Relaxed surfaces of TlO2H (Pmn21)

Miller indices refer to the conventional cell with roughly a = 3.4 Å, b = 4.7 Å, c = 5.5 Å. A slab's termination, or an adsorbate's site, needn't be the most stable one. Unless it was free, the lattice is the bulk crystal's, which may come from another functional.

A (001) slab (6 H, 12 O and 6 Tl atoms), relaxed in r2SCAN+rVV10 with the first 10 atoms held:
24
Lattice="3.4371 0 0 0 4.7057 0 0 0 29.658" pbc="T T F"
O 0 2.278 11.431
O 1.719 4.56 12.714
Tl 0 1.049 13.43
H 1.719 3.236 13.57
O 1.719 2.428 14.187
O 0 0.146 15.471
Tl 1.719 3.657 16.186
H 0 1.47 16.326
O 0 2.278 16.944
O 1.719 4.56 18.227
O 1.719 0 7.202
Tl 0 1.013 7.933
H 1.719 3.345 7.964
O 1.719 2.516 8.574
O 0 0.158 10.014
Tl 1.719 3.641 10.644
H 0 1.446 10.83
Tl 0 1.058 18.923
H 1.719 3.26 18.999
O 1.719 2.449 19.632
O 0 0.261 21.063
Tl 1.719 3.649 21.57
H 0 1.664 22.035
O 0 2.548 22.499

A (010) slab (6 H, 12 O and 6 Tl atoms), relaxed in r2SCAN+rVV10:
24
Lattice="3.4371 0 0 0 5.5137 0 0 0 30.2829" pbc="T T F"
H 0 3.225 7.363
O 0 2.452 7.941
Tl 1.719 2.605 9.449
O 1.719 0.567 10.221
O 0 3.362 10.606
Tl 0 5.434 11.443
H 0 2.523 11.94
O 0 1.892 12.732
O 1.719 4.661 12.833
H 1.719 5.281 13.633
Tl 1.719 2.673 14.104
O 1.719 0.622 14.989
O 0 3.379 15.294
Tl 0 5.43 16.179
H 0 2.524 16.65
O 0 1.904 17.45
O 1.719 4.649 17.551
H 1.719 5.28 18.343
Tl 1.719 2.678 18.84
O 1.719 0.605 19.677
O 0 3.323 20.062
Tl 0 5.361 20.834
O 1.719 5.209 22.342
H 1.719 0.468 22.92

A (120) slab (12 H, 24 O and 12 Tl atoms), relaxed in r2SCAN+rVV10:
48
Lattice="5.5137 0 0 0 8.3305 0 0 0 26.5354" pbc="T T F"
H 2.326 7.066 7.285
O 3.111 6.718 7.734
O 2.08 2.754 7.921
Tl 2.747 4.655 8.259
O 4.87 4.214 8.807
O 0.839 0.161 8.862
Tl 0.179 2.224 8.915
H 2.999 1.95 8.983
H 0.181 8.005 9.431
O 3.592 1.499 9.672
Tl 2.754 7.683 9.904
O 2.058 5.592 10.138
O 4.801 7.176 10.638
Tl 5.507 5.092 10.755
O 0.857 2.924 11.001
H 2.912 4.853 11.185
H 0.224 2.445 11.647
O 3.559 4.367 11.809
O 2.063 0.114 11.879
Tl 2.825 2.174 11.905
O 4.839 1.685 12.631
Tl 0.01 7.922 12.611
O 0.758 5.751 12.883
H 2.898 7.635 12.985
H 0.141 5.306 13.55
O 3.515 7.19 13.652
O 2.082 2.925 13.904
Tl 2.767 5.019 13.924
Tl 0.068 2.436 14.631
O 0.802 0.243 14.727
O 4.82 4.496 14.656
H 2.98 2.165 14.888
H 0.155 8.088 15.351
O 3.614 1.686 15.534
Tl 2.75 7.849 15.78
O 2.044 5.765 15.898
O 4.815 7.349 16.398
Tl 5.511 5.258 16.632
O 0.835 3.111 16.863
H 2.938 4.936 17.104
Tl 2.936 2.386 17.62
H 0.242 2.66 17.552
O 2.114 0.396 17.728
O 3.596 4.45 17.674
Tl 5.504 8.285 18.276
O 4.837 1.857 18.614
O 0.354 6.223 18.801
H 5.083 5.875 19.25

A (110) slab (8 H, 16 O and 8 Tl atoms), relaxed in r2SCAN+rVV10:
32
Lattice="5.5137 0 0 0 5.8273 0 0 0 24.0261" pbc="T T F"
O 2.096 1.968 7.221
O 0.753 5.055 7.204
H 0.092 4.409 7.558
Tl 0.143 1.176 7.848
H 2.934 0.773 7.874
Tl 2.65 3.836 7.941
O 3.505 0.06 8.336
O 4.792 3.064 8.384
O 0.778 1.123 10.084
O 2.018 3.968 10.071
H 0.155 0.453 10.54
Tl 5.478 3.24 10.53
Tl 2.773 0.108 10.669
H 2.868 2.866 10.804
O 3.501 2.205 11.248
O 4.79 5.202 11.216
O 2.033 0.12 12.81
O 0.744 3.118 12.778
H 0.111 2.457 13.222
Tl 0.016 5.214 13.357
Tl 2.721 2.083 13.496
H 2.912 4.869 13.486
O 3.535 4.199 13.942
O 4.775 1.354 13.956
O 2.036 2.258 15.642
O 0.749 5.262 15.69
Tl 5.407 1.487 16.085
Tl 2.9 4.147 16.178
H 0.177 4.549 16.152
H 2.849 0.914 16.468
O 3.51 0.267 16.822
O 4.853 3.354 16.805
